Relaxed structures from a DFT study of an O vacancy near the interface of amorphous Al2O3 on amorphous InGaZn4O7

They can include metastable forms and reference structures, such as a clean host or a free molecule. Learned potentials proposed many of the starting structures, and made any amorphous part.

A reaction's end (Al52Ga11H2In11O154Zn44, charge +2), relaxed in r2SCAN:
274
Lattice="11 0 0 0 11 0 0 0 25.5228" pbc="T T T"
Al 3.603 1.335 0.019
Zn 3.687 4.432 0.005
O 8.551 7.706 0.136
Zn 0.542 1.308 0.193
O 5.778 3.99 0.172
H 8.947 4.592 0.237
Zn 5.031 8.687 0.29
Zn 2.232 6.978 0.392
Zn 10.514 7.91 0.41
Ga 6.578 0.41 0.514
Al 10.698 4.536 0.466
In 7.349 5.914 0.49
O 7.009 9.666 0.561
O 3.179 8.873 0.739
O 5.883 7.256 1.304
O 3.033 5.588 1.389
H 8.308 3.989 1.576
Zn 8.686 1.73 1.67
O 4.003 1.827 1.677
O 10.545 1.409 1.891
O 0.96 7.549 2.05
In 7.731 8.339 2.112
O 6.818 1.187 2.163
O 10.947 4.431 2.219
In 5.739 3.084 2.28
O 8.029 3.501 2.375
O 8.203 6.265 2.445
Zn 4.481 6.489 2.382
Zn 1.459 5.651 2.636
Zn 2.479 8.885 2.622
Zn 10.853 10.712 2.83
O 9.59 9.21 2.89
O 1.768 10.645 2.916
Ga 3.094 0.924 3.058
Zn 0.37 2.7 3.235
O 4.978 4.826 3.248
Zn 10.731 7.744 3.591
O 3.848 7.878 3.624
O 6.993 9.507 3.632
O 2.228 2.404 3.813
In 9.052 4.85 3.765
O 4.417 10.973 3.88
Zn 6.302 0.575 3.963
O 5.579 2.514 4.382
O 2.132 5.433 4.46
Zn 5.311 8.907 4.479
Ga 8.654 9.938 4.561
In 3.536 3.78 4.677
O 10.279 0.068 4.758
O 10.266 3.291 4.78
Zn 5.821 5.7 4.763
O 10.273 6.232 4.811
O 1.028 8.387 4.929
Zn 2.7 7.296 5.12
O 7.718 0.367 5.362
O 7.67 5.115 5.375
Zn 0.93 10.282 5.449
O 6.219 7.358 5.605
O 8.952 8.47 5.633
In 0.531 4.767 5.731
Zn 4.261 0.429 5.78
Zn 9.462 1.545 5.903
O 4.747 4.645 6.079
Ga 7.949 6.924 6.057
In 6.478 3.221 6.232
O 5.163 9.757 6.212
O 2.424 0.193 6.27
In 10.723 7.83 6.611
O 1.962 3.555 6.681
O 3.266 7.754 6.896
O 5.403 1.446 7.033
Zn 6.695 10.811 6.958
Zn 1.578 1.658 7.094
O 8.207 2.415 7.148
Zn 5.302 8.204 7.336
O 0.604 6.093 7.432
O 0.659 9.481 7.441
Zn 2.714 9.564 7.533
O 10.734 1.481 7.567
O 8.802 6.959 7.744
Zn 4.72 5.13 7.964
O 6.267 4.022 8.248
Zn 2.357 6.758 8.25
Zn 9.73 2.859 8.532
O 6.803 9.6 8.458
Zn 4.269 1.163 8.589
Ga 2.033 3.834 8.552
O 5.63 6.757 8.55
Zn 0.031 10.857 8.656
Zn 7.024 2.333 8.82
O 2.61 2.116 8.923
Zn 7.296 5.594 8.949
O 3.869 10.276 8.927
Zn 10.283 5.7 8.977
O 3.167 5.135 9.139
O 8.826 4.463 9.324
In 8.39 8.512 9.256
O 0.441 3.994 9.425
O 9.542 10.165 9.733
O 2.311 7.778 9.824
O 5.71 1.383 9.945
O 8.597 2.045 10.075
Zn 5.718 10.222 10.092
O 10.41 7.173 10.234
O 1.185 10.979 10.243
Zn 5.524 7.278 10.411
O 7.531 7.044 10.453
In 2.86 9.617 10.717
Ga 8.575 0.39 10.855
In 2.149 1.708 10.998
Ga 1.054 7.295 11.049
Ga 8.449 3.68 11.11
Zn 3.467 5.129 11.233
O 6.62 3.926 11.308
O 4.771 8.842 11.254
O 7.211 10.328 11.339
Ga 5.421 2.495 11.375
Zn 0.436 4.401 11.392
Zn 10.818 10.032 11.434
O 3.72 3.211 11.555
O 3.491 0.328 11.813
O 9.628 4.95 11.827
Zn 8.987 6.945 11.767
O 1.7 5.803 12.032
O 4.936 6.149 11.954
O 1.198 8.83 12.056
O 9.778 0.432 12.233
O 0.728 2.664 12.172
Zn 6.48 5.314 12.747
O 9.406 8.645 12.664
O 8.442 2.653 12.858
Zn 4.734 7.849 12.992
Zn 7.759 9.59 13.029
O 5.637 1.63 13.1
Ga 10.176 2.01 13.155
Al 4.125 0.555 13.412
O 8.007 6.236 13.597
Zn 0.015 8.61 13.706
Zn 9.682 5.302 13.784
O 3.003 7.553 13.877
Zn 4.268 3.307 13.983
Al 1.992 6.1 14.02
Ga 7.086 2.442 14.079
O 6.339 8.333 14.099
Zn 1.564 2.686 14.162
O 2.668 4.444 14.237
O 0.218 6.683 14.229
O 3.195 1.684 14.287
O 6.145 4.087 14.296
O 4.221 9.998 14.316
O 10.5 3.719 14.363
O 0.194 1.271 14.451
O 7.199 10.662 14.581
Al 7.58 7.329 14.943
Al 2.853 8.945 14.934
O 1.232 9.649 14.858
Al 5.782 9.784 15.222
Al 0.354 0.018 15.584
O 7.775 1.917 15.721
O 9.04 7.825 15.849
Al 8.128 0.215 15.939
O 9.694 10.425 15.943
Al 5.851 4.78 16.015
O 4.327 5.724 15.982
O 1.82 6.053 16.015
O 4.535 3.276 16.12
Al 10.7 3.762 16.083
Al 2.939 4.444 16.138
Al 0.162 6.725 16.057
O 6.848 6.368 16.213
O 1.435 3.289 16.31
O 5.279 0.191 16.529
O 10.052 5.416 16.518
O 3.174 8.441 16.588
O 6.379 8.951 16.674
O 7.333 4.152 16.953
Al 9.709 8.983 16.974
O 0.837 0.557 17.114
Al 4.756 1.811 17.065
O 0.307 8.207 17.081
O 9.796 2.837 17.216
Al 8.438 5.454 17.392
Al 3.452 6.54 17.35
Al 7.88 2.525 17.494
Al 1.519 2.035 17.592
O 7.719 0.115 17.701
Al 6.373 7.522 17.76
Al 1.902 8.687 17.818
O 3.212 1.591 17.944
O 3.061 4.747 17.923
Al 6.057 10.306 17.939
O 6.097 2.344 18.168
O 4.975 6.626 18.393
O 7.75 6.681 18.504
O 2.387 7.227 18.622
O 9.457 9.494 18.67
O 2.2 10.062 18.845
O 0.959 2.943 19.039
Al 10.095 3.142 19.023
O 9.143 4.657 18.997
O 5.957 8.882 19.046
O 8.71 1.983 19.136
Al 8.918 0.207 19.221
Al 3.297 0.386 19.239
O 5.054 0.177 19.296
Al 2.557 4.253 19.493
Al 5.703 3.123 19.678
O 6.412 4.727 19.964
Al 8.138 5.71 20.005
Al 5.164 5.972 20.016
O 3.915 3.109 20.097
O 1.141 5.316 20.055
Al 9.965 8.568 20.078
O 10.672 0.349 20.241
O 0.697 8.453 20.174
Al 1.988 7.019 20.326
O 9.276 7.062 20.449
Al 1.163 10.191 20.412
Al 5.007 8.688 20.527
O 7.74 10.858 20.547
O 3.575 5.576 20.631
Al 6.081 0.385 20.798
O 2.439 0.457 20.798
O 3.291 8.349 20.977
O 5.896 2.103 21.126
O 5.832 7.195 21.136
O 10.288 3.16 21.16
Al 0.667 4.368 21.407
O 9.537 9.281 21.644
O 5.296 10.027 21.625
Al 10.748 1.411 21.698
Al 4.246 2.638 21.839
O 8.347 5.435 21.829
O 2.237 3.755 22.053
O 1.827 6.631 22.134
Al 9.015 7.16 22.192
Al 8.366 10.498 22.212
Al 9.182 4.071 22.433
O 0.907 10.154 22.364
Al 3.303 5.349 22.51
Al 2.339 0.34 22.593
O 9.254 1.124 22.569
Al 2.96 8.062 22.748
O 3.951 1.164 22.794
O 4.766 4.063 22.833
O 1.068 1.685 22.925
O 10.799 4.818 22.913
O 6.833 0.347 23.03
Al 5.963 7.255 22.998
O 7.654 7.901 22.966
O 4.211 6.832 23.152
O 10.425 7.491 23.226
Al 10.563 9.321 23.319
Al 5.062 10.578 23.348
O 7.778 3.338 23.369
O 3.239 9.824 23.456
Al 7.956 1.583 23.661
Al 0.787 6.35 23.656
Al 1.655 3.293 23.812
Al 6.197 4.195 23.889
O 8.921 9.96 23.895
O 5.769 8.878 24.023
O 2.262 5.096 24.093
O 6.556 5.883 24.062
O 1.906 7.836 24.233
Al 7.689 8.869 24.524
O 3.051 2.787 24.805
Al 2.082 9.566 24.976
O 5.011 0.365 25.073
O 0.33 3.157 25.105
O 0.259 9.532 25.055
O 2.151 0.342 25.38
O 7.973 1.453 25.381
O 0.191 6.092 25.392

A reaction's end (Al52Ga11H2In11O154Zn44, charge +2), relaxed in r2SCAN:
274
Lattice="11 0 0 0 11 0 0 0 25.5228" pbc="T T T"
Zn 0.381 1.057 0.094
Al 3.648 1.39 0.051
O 8.613 7.722 0.108
O 5.589 3.922 0.201
Zn 3.61 4.332 0.244
Al 0.319 4.533 0.265
Zn 2.397 7.084 0.436
Zn 5.125 8.7 0.388
Ga 6.679 0.486 0.518
O 7.038 9.709 0.555
In 7.48 5.769 0.667
Zn 10.545 8.424 0.777
O 3.253 8.93 0.785
Zn 8.725 2.214 1.443
O 3.134 5.69 1.445
O 6.021 7.246 1.387
O 4.013 1.922 1.707
O 10.485 1.476 1.842
O 7.907 3.903 2.017
O 0.309 4.396 2.011
O 1.055 7.59 2.014
O 6.934 1.317 2.14
In 7.801 8.408 2.095
In 5.829 3.169 2.291
O 8.509 6.472 2.485
Zn 4.579 6.552 2.45
O 9.806 9.174 2.498
Zn 1.534 5.746 2.684
Zn 2.48 8.936 2.683
Zn 10.784 10.834 2.808
Ga 3.116 0.958 3.053
Zn 0.444 2.733 3.098
O 1.742 10.687 3.053
O 5.001 4.871 3.305
Zn 10.638 7.698 3.574
O 3.899 7.945 3.65
O 7.104 9.62 3.617
In 8.981 4.809 3.659
O 4.48 0.006 3.836
O 2.251 2.417 3.847
Zn 6.362 0.669 3.913
O 5.623 2.548 4.393
O 2.172 5.46 4.489
Zn 5.375 8.986 4.465
O 10.252 3.27 4.632
O 10.227 0.029 4.731
In 3.564 3.8 4.669
Ga 8.605 10.025 4.704
Zn 5.8 5.76 4.839
O 10.27 6.139 4.761
O 1.035 8.354 4.86
Zn 2.731 7.311 5.124
O 7.668 5.117 5.334
Zn 1.002 10.28 5.296
O 9.085 8.392 5.358
O 7.683 0.431 5.463
O 6.309 7.428 5.591
Zn 4.289 0.468 5.739
In 0.521 4.735 5.675
Zn 9.478 1.613 5.877
Ga 8.047 6.911 5.959
O 4.744 4.665 6.105
O 2.447 0.2 6.211
In 6.488 3.251 6.242
O 5.163 9.783 6.21
In 10.784 7.845 6.582
O 1.938 3.549 6.66
O 3.294 7.772 6.893
O 5.386 1.481 7.038
Zn 6.637 10.852 7.031
Zn 1.587 1.643 7.053
O 8.24 2.495 7.145
Zn 5.343 8.21 7.324
O 0.624 6.081 7.397
O 0.685 9.516 7.379
O 10.736 1.495 7.524
Zn 2.744 9.595 7.494
O 8.902 7.076 7.641
Zn 4.694 5.12 7.99
Zn 2.365 6.764 8.227
O 6.239 4.011 8.27
Zn 9.754 2.886 8.529
Ga 2.003 3.838 8.526
O 5.627 6.749 8.545
O 6.799 9.578 8.464
Zn 4.261 1.192 8.601
Zn 0.042 10.864 8.618
Zn 7.045 2.344 8.819
O 2.589 2.123 8.903
Zn 10.274 5.726 8.924
O 3.877 10.297 8.917
Zn 7.239 5.568 9.01
O 3.133 5.133 9.138
In 8.422 8.51 9.242
O 8.812 4.504 9.314
O 0.409 3.994 9.399
O 9.543 10.189 9.702
O 2.302 7.792 9.796
O 5.726 1.385 9.94
O 8.616 2.064 10.067
Zn 5.722 10.229 10.103
O 10.399 7.183 10.206
O 1.185 10.988 10.218
O 7.532 7.057 10.433
Zn 5.52 7.296 10.401
In 2.858 9.623 10.697
Ga 8.581 0.401 10.844
In 2.151 1.712 10.989
Ga 1.048 7.3 11.02
Ga 8.453 3.69 11.108
Zn 3.463 5.123 11.238
O 6.623 3.936 11.299
O 4.769 8.849 11.252
O 7.218 10.345 11.344
Ga 5.43 2.496 11.375
Zn 0.429 4.41 11.367
Zn 10.824 10.047 11.416
O 3.726 3.204 11.521
O 3.492 0.327 11.807
O 9.627 4.958 11.825
Zn 8.98 6.944 11.761
O 4.94 6.152 11.939
O 1.693 5.808 12.007
O 1.193 8.831 12.03
O 9.788 0.445 12.214
O 0.73 2.681 12.159
O 9.402 8.65 12.638
Zn 6.471 5.313 12.755
O 8.441 2.652 12.855
Zn 4.738 7.848 12.992
Zn 7.759 9.593 13.036
O 5.645 1.635 13.102
Ga 10.181 2.019 13.15
Al 4.132 0.545 13.408
O 8 6.237 13.595
Zn 0.011 8.591 13.679
Zn 9.668 5.291 13.787
O 3.002 7.544 13.862
Zn 4.293 3.291 14.007
Al 1.991 6.093 14.006
Ga 7.102 2.439 14.097
Zn 1.578 2.688 14.143
O 6.336 8.323 14.111
O 2.699 4.448 14.205
O 0.211 6.669 14.213
O 3.206 1.678 14.281
O 6.167 4.087 14.308
O 4.222 9.99 14.32
O 0.216 1.257 14.414
O 10.482 3.712 14.376
O 7.198 10.647 14.598
O 1.226 9.622 14.831
Al 2.852 8.93 14.929
Al 7.574 7.316 14.957
Al 5.778 9.768 15.244
Al 0.361 0.001 15.546
O 7.777 1.91 15.747
O 9.047 7.829 15.826
O 9.7 10.436 15.941
Al 8.119 0.205 15.96
Al 5.869 4.778 16.034
O 4.335 5.714 15.989
O 1.813 6.033 15.989
Al 0.16 6.716 16.043
O 4.557 3.266 16.123
Al 10.712 3.766 16.096
Al 2.947 4.446 16.119
O 1.46 3.272 16.24
O 6.853 6.367 16.239
O 5.292 0.17 16.539
O 10.06 5.418 16.551
O 3.173 8.418 16.581
O 6.357 8.919 16.702
Al 9.72 8.98 16.95
O 7.348 4.148 16.972
O 0.9 0.519 17.06
Al 4.796 1.798 17.066
O 0.312 8.194 17.069
O 9.825 2.845 17.238
Al 3.465 6.517 17.37
Al 1.574 2.007 17.504
Al 7.922 2.537 17.526
Al 8.463 5.422 17.468
O 7.709 0.059 17.713
Al 6.377 7.489 17.79
Al 1.905 8.66 17.812
O 3.25 1.573 17.932
O 3.047 4.735 17.914
Al 6.048 10.268 17.964
O 6.104 2.345 18.194
O 4.981 6.583 18.405
O 7.735 6.641 18.571
O 2.396 7.211 18.634
O 9.457 9.455 18.649
O 2.201 10.031 18.84
O 1.05 2.958 18.904
O 9.126 4.606 19.041
O 8.751 1.934 19.12
Al 10.155 3.113 19.09
O 5.912 8.844 19.086
Al 8.912 0.166 19.218
Al 3.295 0.36 19.221
O 5.051 0.158 19.302
Al 2.421 4.175 19.425
Al 5.656 3.118 19.691
O 6.381 4.703 20.019
Al 5.156 5.966 20.039
Al 9.98 8.51 20.028
O 1.119 5.304 20.11
Al 8.147 5.65 20.091
O 3.842 3.123 20.171
O 0.703 8.409 20.169
O 10.672 0.276 20.252
Al 1.984 6.983 20.345
O 9.357 6.981 20.445
Al 1.167 10.147 20.411
O 7.717 10.829 20.532
O 3.536 5.618 20.618
Al 4.955 8.671 20.578
O 2.455 0.415 20.785
Al 6.066 0.352 20.811
O 10.527 3.089 20.956
O 5.869 2.078 21.123
O 3.232 8.323 21.052
O 5.745 7.181 21.214
Al 0.497 4.458 21.497
Al 10.722 1.465 21.632
O 9.464 9.212 21.596
O 5.241 10.026 21.652
Al 4.284 2.596 21.865
O 8.199 5.608 21.945
Al 8.97 7.348 22.136
Al 8.365 10.511 22.195
O 2.075 3.945 22.297
O 1.784 6.579 22.262
O 0.948 10.046 22.346
Al 3.3 5.357 22.39
O 9.222 1.146 22.504
Al 2.347 0.29 22.561
O 3.932 1.155 22.829
O 4.651 4.085 22.83
Al 2.877 8.052 22.823
O 1.08 1.595 22.883
O 6.823 0.337 22.999
O 10.574 4.929 22.956
O 7.581 7.955 22.983
Al 5.91 7.237 23.084
Al 8.8 4.628 23.215
O 4.111 6.78 23.249
O 10.375 7.577 23.235
Al 10.582 9.366 23.335
O 7.501 3.376 23.402
Al 5.073 10.573 23.394
O 3.224 9.822 23.51
Al 7.904 1.655 23.562
Al 0.634 6.408 23.732
Al 1.565 3.136 23.838
O 8.942 9.97 23.87
Al 5.99 4.231 23.999
O 5.712 8.876 24.076
O 6.478 5.893 24.186
O 1.801 7.877 24.341
Al 7.711 8.872 24.531
O 1.662 5.04 24.654
O 3.016 2.819 24.811
H 8.763 4.877 24.927
O 0.169 2.95 25.012
Al 2.148 9.648 25.037
O 5.072 0.432 25.1
O 0.294 9.789 25.064
O 8.046 1.473 25.283
O 10.708 6.204 25.42
H 9.79 6.57 25.383
O 2.218 0.381 25.508

A reaction's end (Al52Ga11H2In11O154Zn44, charge +2), relaxed in r2SCAN:
274
Lattice="11 0 0 0 11 0 0 0 25.5228" pbc="T T T"
Al 3.638 1.339 0.038
O 5.698 3.931 0.144
Zn 3.721 4.371 0.101
O 8.507 7.716 0.14
Zn 0.451 1.169 0.211
Al 0.548 4.544 0.236
Zn 10.473 7.947 0.438
Zn 5.092 8.735 0.365
Ga 6.648 0.497 0.543
Zn 2.34 7.1 0.452
O 7.003 9.729 0.547
In 7.384 5.84 0.74
O 3.211 8.935 0.754
O 3.127 5.67 1.367
O 5.945 7.287 1.41
Zn 8.691 2.23 1.515
O 4.002 1.891 1.683
O 10.457 1.497 1.871
O 7.87 3.945 2.037
O 0.461 4.344 1.968
O 0.981 7.592 2.033
In 7.769 8.464 2.096
O 6.909 1.332 2.158
In 5.794 3.176 2.299
O 8.481 6.517 2.513
Zn 4.505 6.562 2.453
Zn 1.554 5.754 2.679
Zn 2.43 8.959 2.657
O 9.607 9.302 2.905
O 1.738 10.73 2.896
Zn 10.8 10.852 2.856
Ga 3.108 0.97 3.058
Zn 0.443 2.762 3.128
O 4.949 4.879 3.3
Zn 10.641 7.723 3.541
O 3.823 7.956 3.639
O 6.993 9.594 3.631
In 8.928 4.862 3.698
O 4.447 0.015 3.854
Zn 6.346 0.642 3.921
O 2.245 2.409 3.873
O 5.599 2.552 4.39
O 2.132 5.487 4.502
Zn 5.313 8.978 4.471
O 10.245 3.38 4.599
Ga 8.661 9.985 4.573
In 3.52 3.809 4.7
O 10.284 0.114 4.799
Zn 5.756 5.756 4.841
O 10.183 6.255 4.839
O 1 8.403 4.865
Zn 2.683 7.347 5.134
O 7.711 0.396 5.391
O 7.618 5.126 5.354
Zn 0.944 10.293 5.427
O 6.252 7.418 5.596
Zn 4.283 0.491 5.747
In 0.475 4.791 5.684
O 8.953 8.529 5.66
Zn 9.437 1.527 5.933
Ga 7.993 6.937 6.006
O 4.717 4.657 6.119
O 2.444 0.214 6.241
In 6.483 3.252 6.23
O 5.113 9.782 6.223
In 10.739 7.851 6.578
O 1.898 3.574 6.659
O 3.274 7.765 6.901
O 5.414 1.472 7.034
Zn 6.669 10.811 6.953
Zn 1.569 1.666 7.052
O 8.239 2.485 7.137
Zn 5.324 8.209 7.325
O 0.598 6.109 7.414
O 0.698 9.487 7.416
Zn 2.775 9.598 7.493
O 10.736 1.484 7.569
O 8.792 6.95 7.726
Zn 4.712 5.125 8.006
Zn 2.344 6.775 8.241
O 6.272 4.034 8.251
O 6.792 9.596 8.447
Zn 9.752 2.878 8.539
Ga 2.006 3.845 8.524
O 5.628 6.762 8.549
Zn 4.271 1.187 8.582
Zn 0.05 10.848 8.637
Zn 7.039 2.35 8.81
O 2.605 2.133 8.901
Zn 7.309 5.617 8.918
O 3.878 10.301 8.934
Zn 10.278 5.717 8.952
O 3.139 5.135 9.139
In 8.391 8.514 9.225
O 8.823 4.479 9.33
O 0.426 3.998 9.417
O 9.546 10.164 9.712
O 2.332 7.765 9.835
O 5.721 1.392 9.934
O 8.606 2.049 10.065
Zn 5.718 10.23 10.085
O 10.42 7.173 10.229
O 1.19 10.976 10.232
O 7.538 7.06 10.443
Zn 5.533 7.286 10.407
In 2.864 9.615 10.707
Ga 8.582 0.389 10.836
In 2.157 1.708 10.975
Ga 1.062 7.288 11.046
Ga 8.451 3.686 11.101
Zn 3.47 5.126 11.22
O 6.623 3.92 11.313
O 4.778 8.847 11.255
O 7.214 10.338 11.331
Ga 5.43 2.489 11.371
Zn 0.435 4.397 11.381
Zn 10.822 10.025 11.417
O 3.73 3.207 11.558
O 3.49 0.328 11.809
O 9.632 4.949 11.826
Zn 8.993 6.944 11.752
O 4.94 6.146 11.944
O 1.703 5.793 12.031
O 1.198 8.826 12.05
O 9.784 0.425 12.215
O 0.736 2.657 12.16
Zn 6.481 5.311 12.742
O 9.405 8.637 12.666
O 8.449 2.646 12.852
Zn 4.739 7.843 12.984
Zn 7.761 9.59 13.018
O 5.641 1.621 13.098
Ga 10.183 2 13.14
Al 4.128 0.545 13.407
O 8.009 6.228 13.593
Zn 0.019 8.598 13.696
Zn 9.684 5.292 13.778
O 3.008 7.538 13.868
Zn 4.274 3.295 13.961
Al 1.998 6.085 14.002
Ga 7.096 2.432 14.074
Zn 1.571 2.671 14.143
O 6.338 8.321 14.105
O 2.675 4.431 14.227
O 0.227 6.671 14.224
O 3.202 1.671 14.292
O 6.155 4.076 14.291
O 4.225 9.988 14.315
O 0.196 1.258 14.441
O 10.508 3.709 14.353
O 7.204 10.648 14.582
Al 7.585 7.319 14.937
Al 2.858 8.929 14.924
O 1.237 9.632 14.854
Al 5.785 9.771 15.225
Al 0.36 0.003 15.571
O 7.785 1.904 15.721
Al 8.136 0.201 15.937
O 9.04 7.813 15.852
O 9.702 10.411 15.943
Al 5.859 4.762 16.008
O 4.336 5.705 15.974
O 1.83 6.034 16.014
Al 0.173 6.705 16.048
O 4.543 3.258 16.108
Al 10.707 3.748 16.071
Al 2.949 4.424 16.122
O 6.862 6.352 16.213
O 1.444 3.271 16.295
O 5.285 0.167 16.533
O 10.056 5.402 16.509
O 3.182 8.414 16.575
O 6.385 8.939 16.683
Al 4.766 1.791 17.046
O 7.342 4.138 16.951
Al 9.719 8.967 16.974
O 0.851 0.535 17.101
O 0.313 8.182 17.076
O 9.813 2.828 17.216
Al 3.454 6.517 17.338
Al 8.436 5.455 17.374
Al 7.894 2.515 17.494
Al 1.533 2.013 17.568
O 7.731 0.1 17.703
Al 6.374 7.51 17.756
Al 1.909 8.654 17.802
O 3.226 1.574 17.94
O 3.069 4.716 17.914
Al 6.068 10.286 17.951
O 6.098 2.326 18.155
O 4.98 6.608 18.374
O 7.755 6.68 18.503
O 2.402 7.206 18.624
O 9.477 9.475 18.673
O 2.203 10.024 18.827
O 0.989 2.941 19.015
Al 10.114 3.151 19.021
O 9.148 4.655 18.988
O 8.737 1.976 19.139
O 5.942 8.853 19.063
Al 8.935 0.194 19.215
Al 3.311 0.342 19.211
O 5.067 0.159 19.296
Al 2.501 4.193 19.451
Al 5.682 3.106 19.654
O 6.399 4.704 19.924
Al 8.133 5.704 19.989
Al 5.173 5.957 19.99
O 3.89 3.095 20.143
O 1.147 5.306 20.059
Al 9.975 8.544 20.087
O 10.709 0.351 20.22
O 0.71 8.411 20.186
Al 2.003 6.996 20.331
Al 1.176 10.158 20.407
O 9.288 7.038 20.468
O 7.743 10.845 20.526
O 3.573 5.575 20.59
Al 5.006 8.651 20.56
O 2.486 0.39 20.773
Al 6.086 0.354 20.803
O 3.281 8.291 21.03
O 5.927 2.087 21.097
O 10.322 3.202 21.162
O 5.8 7.148 21.174
Al 0.655 4.49 21.487
Al 10.756 1.443 21.647
O 9.56 9.322 21.615
O 5.298 9.999 21.638
Al 4.335 2.595 21.85
O 8.251 5.427 21.804
O 2.207 3.868 22.188
O 1.837 6.519 22.216
Al 8.997 7.112 22.206
Al 8.375 10.502 22.191
Al 9.132 4.081 22.399
Al 3.377 5.33 22.388
O 0.959 10.087 22.352
O 9.266 1.138 22.53
Al 2.382 0.279 22.552
O 3.985 1.128 22.776
O 1.134 1.633 22.806
O 4.784 4.077 22.804
Al 2.949 8.018 22.803
O 10.661 4.934 22.886
O 6.839 0.345 22.998
O 7.645 7.891 22.952
Al 5.972 7.206 23.064
O 4.19 6.751 23.212
O 10.415 7.542 23.192
O 7.74 3.341 23.337
Al 10.562 9.346 23.296
Al 5.09 10.557 23.373
O 3.26 9.792 23.478
Al 7.958 1.593 23.62
Al 0.684 6.374 23.72
Al 1.679 3.12 23.791
Al 6.188 4.223 23.93
O 8.912 9.963 23.875
O 5.763 8.844 24.049
O 6.587 5.892 24.196
O 1.879 7.819 24.277
O 1.862 4.947 24.483
Al 7.686 8.858 24.517
O 3.129 2.775 24.751
O 0.292 2.969 24.977
O 0.26 9.587 25.049
Al 2.091 9.601 24.984
O 5.057 0.383 25.092
H 8.834 4.451 25.162
H 9.272 5.079 25.152
O 8.02 1.499 25.334
O 2.17 0.368 25.371
O 10.916 6.134 25.384
